Relaxed point defects in AuGd3O6 (P-1)

Each is one defect in a periodic cell, named by the atoms that it adds and removes. Nearby atoms may have rearranged, and its site needn't be the most stable one. Unless it was free, the lattice is the bulk crystal's, which may come from another functional.

One O vacancy (Au8Gd24O47), relaxed in r2SCAN:
79
Lattice="5.7551 -5.4767 6.8164 -5.7593 -5.6988 -6.9613 3.1403 -11.1104 -13.9145" pbc="T T T"
O -1.655 -15.389 -17.57
Gd 0.256 -16.77 -17.423
Gd -1.574 -14.136 -15.596
O 0.25 -15.605 -15.417
O 0.223 -12.913 -14.666
Au 3.135 -16.696 -13.951
Au -4.183 -11.254 -13.902
Au 3.117 -11.117 -13.893
O 2.338 -20.592 -13.27
O -1.292 -15.081 -13.181
O 2.363 -14.983 -13.222
O 2.322 -17.856 -12.534
O -1.32 -12.317 -12.49
O 2.327 -12.269 -12.462
Gd 4.114 -19.415 -12.421
Gd 0.521 -13.792 -12.315
Gd 4.171 -13.737 -12.302
O 0.508 -15.344 -10.677
O 4.051 -15.243 -10.647
O -3.228 -9.822 -10.647
O 0.554 -9.757 -10.65
O 4.355 -18.115 -10.536
Gd 2.34 -16.774 -10.463
Gd -1.314 -11.153 -10.426
Gd 2.333 -11.191 -10.379
O 0.502 -12.613 -10.285
O 4.232 -12.541 -10.305
Gd 0.482 -14.138 -8.663
Gd 4.158 -14.055 -8.655
O 6.016 -15.528 -8.582
O -1.312 -9.897 -8.563
Gd -3.129 -8.656 -8.62
Gd 0.481 -8.562 -8.621
O 2.345 -15.557 -8.489
O 2.368 -9.966 -8.418
O 2.307 -12.817 -7.839
O 5.991 -12.764 -7.824
O 2.362 -7.185 -7.828
O -1.386 -7.328 -7.658
Au 5.227 -16.67 -7.117
Au 1.565 -11.128 -7.006
Au 5.224 -11.069 -7.032
Au -2.113 -5.624 -6.91
O 0.809 -15.041 -6.288
O 4.478 -14.962 -6.326
O 0.824 -9.417 -6.244
O 0.81 -12.296 -5.564
O 4.424 -12.23 -5.622
O -2.916 -6.808 -5.52
O 0.797 -6.725 -5.516
Gd 2.633 -13.755 -5.44
Gd 6.274 -13.683 -5.434
Gd -1.034 -8.272 -5.356
Gd 2.633 -8.17 -5.353
O -0.982 -9.76 -3.67
O 2.554 -9.712 -3.722
Gd 4.437 -11.075 -3.608
O -1.054 -4.205 -3.641
Gd 0.786 -11.224 -3.489
Gd 0.79 -5.609 -3.468
O 2.68 -12.588 -3.417
O 6.263 -12.497 -3.433
O -1.033 -7.053 -3.357
O 2.673 -6.981 -3.329
Gd -1.061 -8.569 -1.707
Gd 2.616 -8.499 -1.694
Gd -1.085 -2.97 -1.671
O 0.81 -10.013 -1.502
O 4.442 -9.988 -1.549
O 0.795 -4.431 -1.454
O 0.758 -7.292 -0.816
O 0.725 -1.662 -0.846
O 4.395 -7.321 -0.716
Au 3.582 -5.697 0.2
O 2.881 -9.362 0.725
O 2.869 -4.013 1.113
Gd 4.791 -8.186 1.506
Gd 2.879 -5.366 3.242
O 4.616 -6.926 3.433
